Relaxed surfaces of Na4Al3HSi3O13 (R3c)

Miller indices refer to the conventional cell with roughly a = 12.5 Å, c = 15.2 Å. A slab's termination, or an adsorbate's site, needn't be the most stable one. Unless it was free, the lattice is the bulk crystal's, which may come from another functional.

A (22-43) slab (24 Al, 8 H, 32 Na, 104 O and 24 Si atoms), relaxed in r2SCAN with the first 83 atoms held:
192
Lattice="12.2957 0 0 6.0716 20.5047 0 0 0 28.0166" pbc="T T F"
O 9.512 10.857 11.788
O 6.016 10.952 11.849
Na 15.882 14.801 11.841
O 7.703 16.736 11.825
O 7.742 6.109 12.002
O 14.141 8.025 11.956
Na 12.128 14.878 11.996
Na 13.895 10.376 12.238
O 9.55 8.292 12.387
O 11.277 3.449 12.537
Si 6.268 6.578 12.503
Al 9.354 6.56 12.491
O 6.076 8.193 12.471
H 2.631 8.263 12.463
Si 4.72 11.684 12.5
Al 10.86 11.705 12.502
Si 6.23 16.823 12.507
Al 9.316 16.825 12.485
Na 7.709 19.793 12.631
O 4.32 3.423 12.672
O 15.622 19.14 12.714
O 5.091 13.247 12.751
O 10.43 13.368 12.816
O 12.126 19.126 12.825
O 1.732 3.663 13.133
O 6.037 18.317 13.115
O 9.539 18.428 13.144
Na 9.773 1.757 13.153
Na 6.018 1.827 13.311
O 7.842 13.57 13.296
O 14.103 15.478 13.271
Na 13.861 17.831 13.546
O 6.038 15.767 13.729
Si 3.207 3.76 13.808
Al 12.422 3.759 13.816
Al 6.236 14.034 13.805
Si 9.316 14.027 13.801
O 9.512 15.64 13.752
H 14.889 15.716 13.779
Al 16.969 19.148 13.822
Si 10.83 19.16 13.805
Na 13.9 6.734 13.942
O 4.349 10.896 13.873
O 6.075 6.093 14.042
O 11.287 10.883 13.983
O 4.387 0.215 14.074
O 11.325 0.308 14.135
O 9.577 6.044 14.145
O 3.364 5.259 14.419
O 12.164 5.353 14.48
Na 9.734 9.202 14.472
O 13.851 11.138 14.456
O 1.594 0.51 14.633
O 7.993 2.426 14.587
Na 5.98 9.28 14.627
Na 7.747 4.778 14.869
O 3.402 2.693 15.018
Al 3.206 0.962 15.122
Si 12.416 0.98 15.134
O 12.224 2.594 15.102
H 8.779 2.665 15.094
Al 4.712 6.106 15.133
Si 10.868 6.086 15.131
Si 12.378 11.224 15.138
Al 15.464 11.226 15.116
O 11.201 18.356 15.168
O 9.474 13.541 15.345
Na 13.857 14.194 15.262
O 16.539 18.329 15.303
O 11.239 7.649 15.382
O 4.282 7.77 15.447
O 5.978 13.528 15.456
O 12.184 12.719 15.746
O 15.687 12.829 15.775
Na 9.696 16.663 15.784
O 13.951 18.569 15.764
O 13.99 7.971 15.927
O 7.955 9.879 15.902
Na 5.942 16.733 15.942
Na 7.714 12.232 16.176
O 3.364 10.041 16.383
H 8.741 10.118 16.41
O 12.186 10.169 16.36
H 8.809 5.939 7.532
O 6.262 9.661 7.668
O 3.631 8.847 7.814
Na 6.531 11.953 7.943
O 14.145 15.057 8.013
O 8.789 6.345 8.401
Na 7.948 8.41 8.43
Si 4.868 9.643 8.468
O 16.775 16.131 8.484
O 4.493 11.219 8.744
Na 9.851 19.566 8.664
O 11.834 13.017 8.833
H 8.827 13.44 8.779
Al 12.678 14.638 8.913
Si 15.477 15.181 8.938
O 4.833 0.92 9.033
O 7.494 1.953 9.02
Na 13.552 17.562 9.012
Na 10.184 11.359 9.082
O 8.28 12.717 9.099
O 11.778 16.117 9.059
O 9.359 17.382 9.06
Na 10.663 6.938 9.437
O 14.011 11.55 9.499
O 16.022 13.772 9.504
Si 5.988 1.752 9.641
Na 7.562 16.203 9.58
Na 11.61 0.971 9.804
Al 15.66 12.074 9.752
Si 10.714 17.099 9.833
O 11.308 3.377 9.95
Na 7.892 4.988 9.882
Na 2.844 8.2 9.905
O 10.3 9.119 9.868
O 5.051 8.954 9.96
Al 16.591 17.069 9.986
O 11.481 18.575 10.045
O 5.601 3.291 10.119
Si 12.827 12.476 10.052
O 16.563 18.807 10.142
O 15.041 16.24 10.172
H 2.18 0.734 10.376
Al 8.355 1.752 10.513
O 13.334 13.977 10.467
O 7.822 9.27 10.564
O 14.005 19.09 10.666
O 1.319 0.737 10.803
O 9.588 0.618 10.961
Na 0.974 2.932 11.039
O 6.615 0.963 11.1
Si 9.349 9.354 11.121
Si 15.486 19.498 11.128
Al 12.409 19.572 11.138
O 8.943 3.231 11.237
Si 10.477 3.935 11.177
Al 6.211 9.352 11.177
Al 4.961 4.226 11.333
O 10.27 5.562 11.331
O 12.137 11.729 11.325
Na 7.774 12.296 11.264
O 5.247 16.445 11.291
O 10.522 16.425 11.313
O 5.197 5.871 11.486
O 3.472 11.645 11.479
Al 12.453 8.562 16.053
Al 10.926 13.715 16.235
Na 7.69 0.864 16.269
Si 3.198 8.446 16.427
O 13.662 15.907 16.386
O 10.5 5.257 16.495
Si 4.729 13.461 16.548
Al 12.337 18.551 16.477
Si 15.413 18.562 16.451
O 5.25 5.31 16.607
O 12.196 0.614 16.713
O 3.703 0.848 16.793
O 16.459 14.956 16.986
Na 4.261 3.2 17.062
O 12.135 20.145 17.084
O 15.579 20.082 17.103
Na 11.967 3.506 17.218
O 7.814 5.727 17.17
O 8.03 16.917 17.191
O 11.337 14.866 17.374
Al 10.814 0.46 17.649
O 8.474 3.041 17.609
Al 9.202 4.811 17.571
Si 12.615 15.903 17.646
Al 15.08 15.86 17.551
O 15.635 17.51 17.633
O 11.879 17.348 17.685
Si 6.316 5.623 17.809
O 5.25 12.575 17.751
H 7.763 16.2 17.774
Si 4.849 0.39 17.881
O 3.337 8.004 17.99
O 5.634 1.82 18.275
Na 3.764 11.211 18.33
O 5.976 7.001 18.583
Na 9.572 18.079 18.563
O 10.587 1.704 18.782
Al 6.887 2.811 18.841
O 13.744 15.507 18.752
O 6.257 4.407 18.86
Si 9.405 2.78 19.033
O 10.06 4.272 19.026
Al 4.687 7.969 19.041
O 10.291 20.074 19.062
O 8.174 2.394 19.981

A (01-15) slab (24 Al, 8 H, 32 Na, 104 O and 24 Si atoms), relaxed in r2SCAN with the first 98 atoms held:
192
Lattice="12.3718 0 0 6.1859 18.545 0 0 0 29.1509" pbc="T T F"
O 14.126 8.186 11.622
O 10.634 8.123 11.747
Na 12.376 2.62 11.812
O 10.574 16.693 11.836
Al 4.633 4.121 11.909
Si 7.724 4.122 11.909
Si 4.644 13.415 11.904
Al 7.72 13.402 11.906
O 6.119 14.098 11.946
O 14.097 16.78 11.919
O 6.186 8.827 12.121
O 15.922 14.596 12.125
O 8.88 14.693 12.098
O 6.244 4.658 12.311
Na 4.177 10.092 12.317
Na 8.199 10.084 12.319
O 8.82 5.188 12.462
Si 3.105 1.55 12.63
Al 9.273 1.562 12.626
O 4.403 2.529 12.59
O 7.902 2.641 12.558
O 3.462 5.247 12.553
Na 6.186 16.401 12.676
H 6.186 9.088 13.051
O 4.432 12.3 13.068
O 7.923 12.237 13.192
O 1.798 2.263 13.282
Na 6.181 6.734 13.257
Si 13.914 17.529 13.349
O 10.647 2.349 13.365
Si 10.833 8.236 13.355
Al 13.925 8.235 13.354
Al 10.837 17.516 13.352
O 12.439 18.212 13.392
O 3.492 0.262 13.543
O 8.822 0.165 13.57
O 12.372 12.941 13.567
O 12.314 8.773 13.757
Na 10.359 14.198 13.764
Na 14.38 14.206 13.762
O 9.737 9.302 13.908
O 14.155 6.643 14.035
O 10.656 6.755 14.004
O 15.095 9.361 13.998
Na 6.186 1.97 14.122
Si 3.081 5.664 14.076
Al 9.284 5.676 14.071
H 12.372 13.202 14.496
O 14.126 16.414 14.513
O 10.634 16.352 14.638
O 4.388 6.377 14.727
Na 12.376 10.849 14.703
Al 1.534 3.086 14.797
Si 10.83 3.098 14.795
O 12.305 3.781 14.837
O 7.911 6.463 14.81
Al 4.633 12.349 14.8
Si 7.724 12.35 14.801
O 9.736 4.279 15.016
O 2.694 4.376 14.989
O 6.186 17.055 15.012
O 6.244 12.887 15.202
Na 8.199 18.312 15.21
Na 16.549 18.32 15.208
O 7.902 10.869 15.449
O 8.82 13.416 15.353
O 15.834 13.475 15.444
Al 9.273 9.79 15.517
Si 15.477 9.778 15.521
O 4.403 10.757 15.481
Na 12.372 6.084 15.567
H 6.186 17.316 15.942
O 10.618 1.983 15.959
O 1.737 1.921 16.083
Na 6.181 14.963 16.148
Al 4.652 7.2 16.243
Si 7.728 7.212 16.24
O 14.169 10.491 16.173
Si 10.833 16.464 16.246
Al 13.925 16.463 16.245
O 6.253 7.895 16.283
O 10.647 10.577 16.256
O 3.492 8.49 16.434
O 6.186 2.625 16.458
O 8.822 8.393 16.461
O 12.314 17.001 16.648
Na 4.173 3.881 16.655
Na 8.194 3.889 16.653
O 9.737 17.53 16.799
O 14.155 14.871 16.926
O 10.656 14.983 16.895
O 15.095 17.589 16.889
Na 6.186 10.198 17.013
Al 9.284 13.904 16.962
Si 15.452 13.892 16.967
H 6.186 2.885 17.387
O 7.94 6.097 17.404
O 4.449 6.035 17.529
Na 14.924 17.358 8.15
O 14.783 12.99 8.398
O 9.803 12.675 8.482
O 10.444 0.018 8.764
O 12.414 14.431 8.888
Al 10.773 13.949 9.247
Si 13.948 14.067 9.294
O 13.356 18.517 9.344
Na 8.348 1.914 9.418
O 12.527 8.755 9.632
O 14.723 15.498 9.557
O 9.942 15.455 9.661
Si 9.504 12.012 9.947
Al 15.221 12.096 9.878
Na 12.236 16.678 10
O 9.848 10.423 10.18
O 14.834 10.39 10.216
H 13.747 18.405 10.219
Si 10.753 0.005 10.294
O 7.926 4.019 10.336
Na 9.863 5.24 10.419
Na 13.013 6.595 10.365
Al 11.164 9.416 10.641
O 8.046 12.318 10.578
O 4.385 12.529 10.578
O 12.325 0.501 10.688
Si 13.608 9.451 10.676
O 10.598 12.969 10.747
O 14.039 13.197 10.691
Al 7.718 18.5 10.69
O 8.067 16.883 10.965
O 2.687 1.138 11.123
O 9.839 1.131 11.071
O 11.99 4.783 11.122
Si 9.375 15.878 11.098
Al 15.436 15.964 11.102
O 16.785 17.1 11.081
O 12.474 10.271 11.528
Na 12.379 12.366 11.61
H 11.824 5.126 12.009
Na 5.947 0.549 17.399
Al 13.826 11.564 17.408
Si 1.611 1.973 17.7
Al 10.823 2.124 17.692
O 16.752 14.542 17.738
O 7.825 14.641 17.662
Na 10.621 8.245 17.834
Si 10.696 11.221 17.778
O 12.268 11.823 17.945
O 15.04 12.623 17.917
O 12.355 6.695 18.033
Na 14.47 7.506 17.95
O 9.815 12.585 17.956
O 12.504 2.518 18.144
Na 12.254 14.222 18.187
O 1.789 0.479 18.328
O 2.799 2.956 18.315
O 10.529 0.518 18.379
O 9.641 3.232 18.416
Si 15.367 18.156 18.381
Al 9.239 17.797 18.471
Na 6.235 12.792 18.755
Al 16.948 15.828 18.838
O 7.868 0.381 18.901
O 10.291 10.202 18.919
Al 7.478 6.045 19.011
H 12.321 6.974 18.956
H 7.427 10.134 19.095
Na 12.204 4.57 19.174
Si 4.524 6.256 19.167
O 6.586 10.597 19.201
Si 7.653 15.238 19.199
O 6.181 16.092 19.22
O 15.728 16.867 19.346
O 5.655 2.224 19.416
O 8.71 16.436 19.397
O 10.609 18.417 19.361
Al 3.96 3.131 19.597
O 6.07 6.79 19.57
Na 6.224 18.471 19.613
O 3.536 7.383 19.658
O 4.468 4.76 19.862
Na 8.8 12.019 19.948
Si 9.387 3.692 19.997
O 8.279 4.976 19.995
Na 5.183 8.952 20.007
Al 7.282 1.424 20.127
O 7.576 13.979 20.157
Si 4.863 0.988 20.403
O 8.351 2.608 20.713
O 10.723 4.06 20.704
O 3.697 1.987 20.917
Na 6.512 4.094 21.224
O 6.173 0.662 21.275

A (10-14) slab (18 Al, 6 H, 24 Na, 78 O and 18 Si atoms), relaxed in r2SCAN with the first 62 atoms held:
144
Lattice="12.3718 0 0 0 15.1368 0 0 0 26.3328" pbc="T T F"
H 0 1.475 11.014
Na 2.013 2.711 10.985
Na 10.363 2.718 10.987
O 10.647 5.884 10.952
H 0 9.043 11.014
Na 2.008 10.287 10.987
Na 10.359 10.279 10.985
O 1.725 13.453 10.952
O 6.128 0.812 11.412
Na 6.186 5.139 11.355
O 6.244 8.38 11.412
Na 6.186 12.708 11.355
O 3.551 1.159 11.839
O 8.82 8.728 11.839
O 8.91 1.156 11.947
O 3.462 8.724 11.947
Al 1.534 5.667 12.548
Al 10.837 13.235 12.548
Si 10.83 5.678 12.553
Si 1.542 13.247 12.553
O 1.737 3.975 12.934
O 10.618 4.098 12.868
O 10.634 11.544 12.934
O 1.754 11.666 12.868
O 12.305 6.214 12.98
O 0.067 13.782 12.98
Al 3.088 0.638 13.437
Si 9.291 0.625 13.434
Na 6.19 1.971 13.377
O 9.736 6.52 13.411
O 2.694 6.615 13.444
Si 3.081 8.193 13.434
Al 9.284 8.206 13.437
Na 6.181 9.54 13.377
O 2.636 14.088 13.411
O 9.678 14.183 13.444
O 6.186 4.337 13.645
O 6.186 11.906 13.645
O 10.589 1.451 13.962
O 1.716 1.561 14.001
O 1.783 9.019 13.962
O 10.656 9.129 14.001
Si 1.538 3.146 14.317
Al 10.818 3.146 14.316
Al 1.553 10.714 14.316
Si 10.833 10.714 14.317
O 7.983 0.836 14.377
O 4.388 8.404 14.377
O 4.461 0.859 14.494
Na 4.173 5.254 14.527
Na 8.194 5.262 14.529
O 7.911 8.428 14.494
Na 4.177 12.83 14.529
Na 8.199 12.823 14.527
H 6.186 4.018 14.556
H 6.186 11.587 14.556
Na 0 0.115 14.897
Na 0 7.683 14.897
O 0.058 3.355 14.954
O 12.314 10.924 14.954
O 2.635 3.703 15.381
O 9.737 11.271 15.381
O 6.485 3.266 7.998
O 5.887 10.835 7.998
O 2.605 6.476 8.537
O 9.767 14.044 8.537
Na 10.991 0.69 8.733
Na 1.381 8.258 8.733
Si 7.573 3.102 9.191
Al 5.122 3.153 9.167
Si 4.799 10.671 9.191
Al 7.25 10.721 9.167
O 8.847 4.162 9.328
O 3.525 11.731 9.328
O 4.486 1.537 9.403
O 8.265 1.652 9.395
O 7.886 9.106 9.403
O 4.107 9.221 9.395
O 3.778 4.183 9.507
O 8.594 11.752 9.507
Si 3.187 5.685 9.788
Si 9.185 13.253 9.788
Al 9.213 5.633 10.06
Al 3.159 13.201 10.06
O 12.271 1.983 10.207
O 0.101 9.552 10.207
O 6.486 3.334 10.409
O 7.927 6.647 10.435
O 5.886 10.903 10.409
O 4.445 14.216 10.435
O 4.453 6.473 10.505
O 7.919 14.041 10.505
Al 7.753 0.614 10.71
Si 4.669 0.681 10.732
Al 4.619 8.183 10.71
Si 7.703 8.249 10.732
O 1.977 5.582 10.893
O 10.395 13.151 10.893
O 9.694 3.788 15.508
O 2.678 11.356 15.508
Al 7.626 0.713 16.074
Si 4.585 0.78 16.099
Al 4.746 8.282 16.074
Si 7.786 8.348 16.099
O 6.045 1.332 16.506
O 6.327 8.901 16.506
O 4.989 6.473 16.598
O 7.945 6.797 16.602
O 7.382 14.042 16.598
O 4.427 14.365 16.602
O 7.361 4.177 16.724
O 5.01 11.745 16.724
Na 11.728 4.466 16.813
Na 0.643 12.035 16.813
Al 3.006 3.216 16.949
Si 8.871 3.45 16.871
Al 9.366 10.784 16.949
Si 3.501 11.018 16.871
O 3.531 1.597 17.048
O 8.608 1.83 16.999
O 11.954 6.681 16.998
O 8.84 9.166 17.048
O 3.764 9.399 16.999
O 0.418 14.249 16.998
Al 6.698 5.74 17.145
Al 5.674 13.308 17.145
H 0.376 6.828 17.519
H 11.996 14.397 17.519
Na 9.922 6.433 17.814
Na 2.45 14.002 17.814
O 3.856 4.348 17.881
O 8.516 11.916 17.881
Na 5.939 2.991 18.118
O 9.707 3.981 18.122
Na 6.433 10.559 18.118
O 2.665 11.549 18.122
Si 4.386 5.891 18.161
Si 7.986 13.46 18.161
O 5.92 5.591 18.7
O 6.451 13.16 18.7
Na 9.722 1.375 18.849
O 3.412 6.901 18.82
Na 2.649 8.943 18.849
O 8.96 14.469 18.82

A (01-11) slab (24 Al, 8 H, 32 Na, 104 O and 24 Si atoms), relaxed in r2SCAN with the first 100 atoms held:
192
Lattice="12.3718 0 0 -6.1859 18.4436 0 0 0 29.2189" pbc="T T F"
O 7.94 11.291 11.634
O 0 12.105 11.621
Na 6.186 6.018 11.665
O 4.449 11.321 11.77
Si 3.081 0.645 12.22
Al 9.284 0.651 12.209
H 0 12.89 12.182
O 4.388 1.608 12.281
O 7.911 1.728 12.291
O 3.492 4.325 12.285
O 8.822 4.267 12.367
Na 4.173 9.096 12.44
Na 8.194 9.1 12.434
Na 6.19 15.298 12.365
O 6.253 3.767 12.54
O 3.551 13.594 12.715
O -3.462 13.697 12.749
Al 4.652 3.2 12.945
Si 7.728 3.208 12.935
O 6.128 13.087 12.929
O 1.716 15.782 12.933
Si 4.647 12.417 12.953
Al 7.739 12.416 12.953
O -1.783 15.714 13.028
Na 0 1.907 13.119
O -1.754 7.18 13.088
O 6.186 7.993 13.075
O 1.737 7.21 13.224
H 6.186 8.779 13.635
O 2.694 0.214 13.739
Si -3.081 14.977 13.674
Al 3.088 14.984 13.662
O -4.388 15.941 13.734
O 4.461 16.06 13.745
O 9.736 0.155 13.821
Na -0.004 11.186 13.818
Na 2.013 4.985 13.894
Na 10.363 4.989 13.887
O 6.119 18.099 13.994
O 2.635 9.483 14.169
O -2.724 9.586 14.202
Al -1.553 8.305 14.406
Si 1.538 8.306 14.406
O 0.058 8.976 14.383
O 4.47 11.671 14.387
Al -4.652 17.532 14.399
Si 4.644 17.54 14.389
O 7.94 3.069 14.541
O 0 3.882 14.528
O 7.969 11.603 14.481
Na 0 16.239 14.572
O 4.449 3.099 14.677
H 0 4.668 15.089
Si -3.105 10.865 15.127
Al 3.098 10.872 15.116
O -1.798 11.829 15.188
O 1.725 11.949 15.198
O -2.694 14.546 15.192
Na 4.173 0.873 15.347
Na 8.194 0.878 15.341
Na 6.19 7.075 15.272
O 2.636 14.488 15.274
O 0.067 13.988 15.447
O 3.551 5.372 15.622
O 8.91 5.474 15.656
O 6.128 4.865 15.836
O 1.716 7.559 15.84
Si 1.542 13.429 15.842
Si 4.647 4.195 15.86
Al 7.739 4.194 15.86
O -1.783 7.492 15.935
Al -1.534 13.421 15.852
Na 6.186 12.128 16.026
O 4.432 17.401 15.995
O 0 18.214 15.982
O -4.449 17.431 16.131
H 6.186 0.556 16.542
Al 3.088 6.761 16.569
Si 9.291 6.754 16.581
O 7.983 7.718 16.641
O -3.492 10.435 16.646
Na -0.004 2.964 16.725
O 4.461 7.838 16.651
O 3.55 10.376 16.728
Na -4.173 15.206 16.801
Na 4.177 15.21 16.794
O 6.119 9.877 16.901
O 2.635 1.26 17.076
O 9.648 1.363 17.109
Si 1.538 0.083 17.313
Al 10.818 0.082 17.313
O 0.058 0.753 17.29
O 4.47 3.448 17.294
Si 4.644 9.318 17.296
Al 7.72 9.309 17.306
O 7.969 3.381 17.388
O 1.754 13.29 17.448
O 6.186 14.103 17.435
Na 0 8.017 17.479
O -1.737 13.32 17.584
O 6.128 5.952 7.911
O 8.672 7.134 8.305
Na 5.724 9.827 8.328
O 4.091 8.116 8.647
O 1.514 9.183 8.592
Si 7.455 6.185 8.786
Al 5.041 6.77 9.043
Na 6.911 13.997 9.034
Si 2.917 9.136 9.285
O 7.982 9.964 9.309
O 3.749 10.548 9.285
O 0.034 1.711 9.407
O -3.662 12.628 9.472
Al 8.392 8.334 9.562
O 6.231 11.803 9.554
O 7.894 4.978 9.746
Na 0.016 5.31 9.703
O 6.743 7.381 9.85
O 3.942 13.489 9.847
Na 3.399 15.634 9.834
O 10.058 3.22 9.851
O 2.589 3.572 9.891
Na 0.042 9.963 9.987
Si 7.772 11.458 9.987
Al 4.546 11.9 10.057
O 4.411 5.614 10.181
H 5.262 14.89 10.185
O 5.754 15.74 10.175
Na 6.237 17.924 10.221
Si 11.273 2.363 10.418
Al 1.337 2.504 10.39
Al 9.303 4.565 10.67
Si 3.108 4.848 10.773
O -1.856 5.813 10.82
O 1.85 5.861 10.84
O 0.093 16.241 10.81
O 9.555 8.25 10.873
O 2.683 8.616 10.872
Na -2.081 12.978 10.949
Na 6.174 1.108 11.045
Na 2.098 12.83 11.028
O -0.159 7.84 11.079
O -0.026 3.33 11.228
O 2.397 17.731 11.279
O -2.588 17.823 11.321
O 10.747 1.183 11.424
O 1.77 1.261 11.524
Si -1.636 7.28 11.46
Al 1.535 7.454 11.472
Al -1.264 16.846 11.841
Si 1.16 16.877 11.893
O 0.037 17.782 12.688
O -0.042 15.364 17.909
Na 0.057 17.388 17.897
Si 9.164 2.571 18.091
Al 3.089 2.654 18.068
O 2.563 6.307 18.149
O 9.661 6.302 18.105
O 1.734 3.757 18.161
O 10.455 3.519 18.396
H 6.216 13.885 18.369
Al -1.519 5.167 18.508
Na 6.092 4.335 18.616
O 0.049 5.713 18.583
Na -0.787 11.541 18.587
Si -1.254 14.506 18.623
Na 2.478 10.39 18.714
Al 1.152 14.322 18.67
O 4.092 17.507 18.71
O -4.34 17.669 18.662
O -1.524 18.365 18.798
Si 1.628 5.219 18.931
O 4.443 9.219 18.881
O 0.332 9.717 18.932
O -2.401 15.52 19.145
O 2.525 15.338 19.246
Si 2.824 16.865 19.325
Al -2.839 17.227 19.416
O 8.546 2.012 19.501
O 3.686 2.238 19.698
Na 3.998 7.139 19.741
O -0.208 13.697 19.652
H 0.244 9.295 19.791
O 1.677 17.769 19.921
Si 4.409 0.855 20.125
Al 7.392 0.982 20.144
O 5.41 5.427 20.386
O 1.967 5.232 20.46
O 5.879 1.285 20.776
O -2.639 18.186 20.934
H 6.09 5.726 20.992
Na 3.707 4.127 21.082

A (13-41) slab (24 Al, 8 H, 32 Na, 104 O and 24 Si atoms), relaxed in r2SCAN with the first 83 atoms held:
192
Lattice="12.2957 0 0 -5.9953 18.5064 0 0 0 28.46" pbc="T T F"
H -3.288 12.55 11.727
O 0.157 12.55 11.656
O 3.631 12.623 11.763
Si 4.873 1.89 12.213
Al 11.012 1.886 12.233
O 3.582 2.875 12.268
O 0.079 2.973 12.327
O 4.54 5.586 12.305
O -0.818 5.517 12.391
Na 1.871 16.684 12.397
O 1.746 5.002 12.543
Na 0.061 10.297 12.526
Na 3.815 10.459 12.464
O 4.549 14.886 12.719
O -0.79 15.017 12.759
Al 3.359 4.47 12.945
Al 0.356 13.714 12.942
Si 3.435 13.722 12.944
O 1.961 14.403 12.913
O 6.342 17.064 12.923
Na 7.904 3.009 12.975
Si 0.273 4.457 12.961
O 2.036 8.969 12.997
O -2.451 17.025 13.03
O -2.555 8.474 13.111
H 2.822 8.44 13.185
O 6.267 8.485 13.24
O 5.243 1.486 13.744
Si -1.161 16.295 13.694
Al 4.979 16.279 13.68
O 0.135 17.273 13.757
O 3.631 17.383 13.781
O 10.582 1.41 13.857
Na 9.925 6.352 13.93
Na 7.976 12.567 13.852
O 7.994 0.913 14.011
Na 6.171 6.187 13.984
O 5.368 10.78 14.185
O -1.57 10.888 14.208
Al 6.389 0.36 14.422
Si 9.469 0.365 14.416
Al -2.751 9.618 14.415
Si 6.459 9.597 14.411
O 7.932 10.284 14.392
O 3.593 12.967 14.375
Na -4.281 17.401 14.439
O 8.146 4.859 14.455
O 0.097 12.897 14.463
O 0.081 4.33 14.571
H 8.931 4.331 14.642
O 3.555 4.403 14.678
Si -1.199 12.177 15.128
Al 4.941 12.173 15.148
O -2.49 13.162 15.184
O 6.304 13.26 15.242
O -1.532 15.873 15.22
Na 1.795 8.464 15.312
O 5.406 15.804 15.306
Na -0.015 2.078 15.441
Na 3.739 2.239 15.379
O -4.325 15.289 15.458
O 4.472 6.667 15.634
O -0.866 6.798 15.674
O 1.885 6.184 15.828
O 6.265 8.845 15.838
O 1.96 0.749 15.912
Al 0.279 5.495 15.857
Si 3.359 5.503 15.859
O -2.528 8.805 15.945
Na 1.833 13.296 15.89
Si 6.497 14.744 15.876
Al -2.713 14.757 15.86
O 9.664 0.255 16.026
H 2.745 0.221 16.1
O 6.19 0.265 16.155
Si -1.237 8.076 16.609
Al 4.902 8.06 16.595
O 0.059 9.054 16.672
O 3.555 9.163 16.696
O -0.828 11.773 16.659
Na 7.9 4.347 16.767
O 4.511 11.697 16.772
Na 3.854 16.639 16.845
O 1.85 7.139 7.914
Na 2.213 10.7 7.898
O -0.638 8.435 8.29
O 3.964 9.17 8.502
O 6.361 10.574 8.546
Si 0.526 7.419 8.777
O 9.289 1.94 9.065
Al 2.921 7.952 9.068
Si 5.006 10.241 9.228
O 3.926 11.543 9.223
Na -0.051 15.539 9.331
O 0.32 11.153 9.38
O -1.016 13.53 9.449
Na 8.053 6.361 9.533
Al -0.304 9.571 9.599
O 1.657 13.351 9.623
Na 4.014 18.403 9.642
O 10.43 4.4 9.781
O 5.161 4.868 9.835
O 0.08 6.301 9.815
O 1.302 8.619 9.821
H 2.419 16.276 9.805
Na 7.909 11.285 9.9
Si 9.38 3.178 10.014
O 7.949 4.103 9.983
Si 0.163 12.676 10.006
Na 0.015 18.212 9.963
O 1.785 16.933 10.102
Al 3.08 12.627 10.162
O -1.73 16.689 10.206
Al 6.355 3.776 10.307
O 3.53 6.941 10.314
O 5.95 16.623 10.327
Al -1.317 5.733 10.694
Si 4.835 6.146 10.805
O 6.189 7.049 10.831
O 5.242 9.754 10.812
Na -2.374 14.629 10.826
O 9.758 7.017 10.875
O -1.447 9.459 10.916
Na 1.715 1.909 11.136
O 8.148 9.118 11.077
Na 6.487 14.66 11.249
O -4.228 18.154 11.24
O 11.611 0.565 11.289
O 4.453 0.654 11.298
Al -2.535 17.656 11.341
Si 6.494 17.678 11.372
O 6.155 2.621 11.525
Si -2.683 8.519 11.476
Al 6.47 8.669 11.473
O 9.608 2.708 11.593
Na 1.53 7.076 11.649
O -4.107 13.034 11.561
Na 0.23 16.455 16.577
Al 0.417 10.698 16.937
O 2.029 15.254 17.021
Na -5.379 18.128 17.123
O 1.977 11.18 17.206
O 5.342 2.515 17.27
O 10.609 2.602 17.265
O 3.534 4.715 17.271
Si 6.38 1.269 17.417
O 0.033 4.663 17.376
Al 9.511 1.228 17.464
Si 3.537 10.595 17.501
O 6.341 14.74 17.515
O 7.877 1.853 17.561
Na 7.615 9.152 17.64
O -2.338 14.689 17.585
H 2.046 15.013 17.951
Si -1.168 3.861 18.136
Al 4.853 3.96 18.135
O 5.519 7.617 18.129
O -3.976 16.773 18.079
O -1.543 7.629 18.159
O 9.834 4.876 18.258
O 6.199 5.029 18.351
Al 9.502 6.495 18.544
Na -3.354 12.808 18.508
O 10.006 0.057 18.665
O 5.966 0.339 18.705
O 7.933 6.999 18.732
Si -2.907 15.714 18.706
O 0.25 0.854 18.833
Na 5.66 11.898 18.788
Al 6.975 15.759 18.797
Na 1.881 4.912 18.927
Na 0.717 7.996 18.945
O 7.737 11.034 18.884
O 3.875 10.447 19.031
Si 6.324 6.534 19.06
O -1.68 16.506 19.431
O 5.805 16.837 19.468
Al -1.315 18.146 19.5
Si 5.369 18.404 19.542
O 3.908 3.33 19.554
O -0.616 3.489 19.605
O -3.985 14.877 19.629
H 7.836 10.68 19.772
O 2.171 6.893 19.951
Na 4.187 8.234 19.968
Al 0.056 1.996 20.182
Si 3.103 2.181 20.224
O 3.692 0.733 20.379
O 5.869 6.681 20.538
O 1.675 2.47 20.768
O 11.36 0.742 20.945
H 2.262 6.654 20.876
